Relaxed structures: ZrNb3O6

In ZrNb3O6, every Nb atom was replaced by V or Ta. Each began in the structure of ZrNb3O6, and the atoms and the lattice relaxed within its symmetry.

ZrNb3O6 (R-3), relaxed in PBEsol (VASP):
{"group": "R-3", "cell": {"a": 8.126, "c": 14.483}, "sites": [["Nb", "18f", 0.0234, 0.2109, 0.4222], ["O", "18f", 0.0237, 0.2063, 0.6719], ["O", "18f", 0.0799, 0.4997, 0.83], ["Zr", "6c", 0, 0, 0.2239]]}

ZrV3O6 (R-3), relaxed in PBEsol (VASP):
{"group": "R-3", "cell": {"a": 7.759, "c": 13.624}, "sites": [["O", "18f", 0.0229, 0.2089, 0.6682], ["O", "18f", 0.0649, 0.4883, 0.8283], ["V", "18f", 0.0279, 0.204, 0.4231], ["Zr", "6c", 0, 0, 0.2208]]}

ZrV3O6 (R-3), relaxed in r2SCAN (VASP):
{"group": "R-3", "cell": {"a": 7.804, "c": 13.671}, "sites": [["O", "18f", 0.0218, 0.2071, 0.6686], ["O", "18f", 0.0646, 0.4893, 0.8282], ["V", "18f", 0.0273, 0.2031, 0.4232], ["Zr", "6c", 0, 0, 0.2196]]}

ZrTa3O6 (R-3), relaxed in PBEsol (VASP):
{"group": "R-3", "cell": {"a": 8.123, "c": 14.521}, "sites": [["O", "18f", 0.0236, 0.2077, 0.6723], ["O", "18f", 0.081, 0.4987, 0.8299], ["Ta", "18f", 0.0239, 0.2102, 0.4226], ["Zr", "6c", 0, 0, 0.2236]]}

ZrTa3O6 (R-3), relaxed in r2SCAN (VASP):
{"group": "R-3", "cell": {"a": 8.171, "c": 14.574}, "sites": [["O", "18f", 0.0217, 0.2056, 0.6726], ["O", "18f", 0.0805, 0.5016, 0.8298], ["Ta", "18f", 0.0223, 0.2084, 0.4228], ["Zr", "6c", 0, 0, 0.2225]]}

ZrV3O6 (R-3), held on the lattice of ZrNb3O6, spin-polarized, relaxed in HSE06 (VASP):
{"group": "R-3", "cell": {"a": 8.149, "c": 14.499}, "sites": [["O", "18f", 0.0124, 0.1953, 0.6666], ["O", "18f", 0.0675, 0.5117, 0.8338], ["V", "18f", 0.0193, 0.2321, 0.4147], ["Zr", "6c", 0, 0, 0.2262]]}

ZrV3O6 (R-3), held on the lattice of ZrNb3O6, spin-polarized, relaxed in PBEsol (VASP) (doubtful: the run may have ended in a false, metastable or unconverged electronic or spin state):
{"group": "R-3", "cell": {"a": 8.126, "c": 14.483}, "sites": [["O", "18f", 0.0116, 0.1974, 0.6701], ["O", "18f", 0.0643, 0.5074, 0.8317], ["V", "18f", 0.0196, 0.2276, 0.4157], ["Zr", "6c", 0, 0, 0.2243]]}

ZrV3O6 (R-3), held on the lattice of ZrNb3O6, spin-polarized, relaxed in r2SCAN (VASP):
{"group": "R-3", "cell": {"a": 8.18, "c": 14.558}, "sites": [["O", "18f", 0.012, 0.1952, 0.6659], ["O", "18f", 0.0673, 0.5115, 0.8337], ["V", "18f", 0.0194, 0.2315, 0.415], ["Zr", "6c", 0, 0, 0.2266]]}
